Relaxed crystal structures

BeHfTe (Cmcm), relaxed in r2SCAN+rVV10:
{"group": "Cmcm", "cell": {"a": 3.675, "b": 17.758, "c": 3.677}, "sites": [["Be", "4c", 0, 0.028, 0.25], ["Hf", "4c", 0, 0.4243, 0.25], ["Te", "4c", 0, 0.1622, 0.25]]}

BeHfTe (P4/nmm), relaxed in r2SCAN+rVV10:
{"group": "P4/nmm", "origin": 2, "cell": {"a": 3.604, "c": 9.866}, "sites": [["Be", "2a", 0.75, 0.25, 0], ["Hf", "2c", 0.25, 0.25, 0.2134], ["Te", "2c", 0.25, 0.25, 0.6507]]}

CuAsTe (Pnma), relaxed in r2SCANh:
{"group": "Pnma", "cell": {"a": 12.3, "b": 4.215, "c": 5.699}, "sites": [["Cu", "4c", 0.1627, 0.25, 0.1106], ["As", "4c", 0.0163, 0.25, 0.3765], ["Te", "4c", 0.3357, 0.25, 0.3628]]}

AuGeTe (Pmn21), relaxed in r2SCAN+rVV10:
{"group": "Pmn2_1", "cell": {"a": 4.167, "b": 8.389, "c": 4.39}, "sites": [["Au", "2a", 0, 0.1867, 0], ["Ge", "2a", 0, 0.892, 0.2027], ["Te", "2a", 0, 0.659, 0.7854]]}

AuGeTe (P213), relaxed in r2SCAN+rVV10:
{"group": "P2_13", "cell": {"a": 6.523}, "sites": [["Au", "4a", 0.228, 0.228, 0.228], ["Ge", "4a", 0.6348, 0.6348, 0.6348], ["Te", "4a", 0.8753, 0.8753, 0.8753]]}

ThAsTe (P4/nmm), relaxed in r2SCAN+rVV10:
{"group": "P4/nmm", "origin": 2, "cell": {"a": 4.309, "c": 8.828}, "sites": [["As", "2a", 0.75, 0.25, 0], ["Th", "2c", 0.25, 0.25, 0.2415], ["Te", "2c", 0.25, 0.25, 0.6283]]}
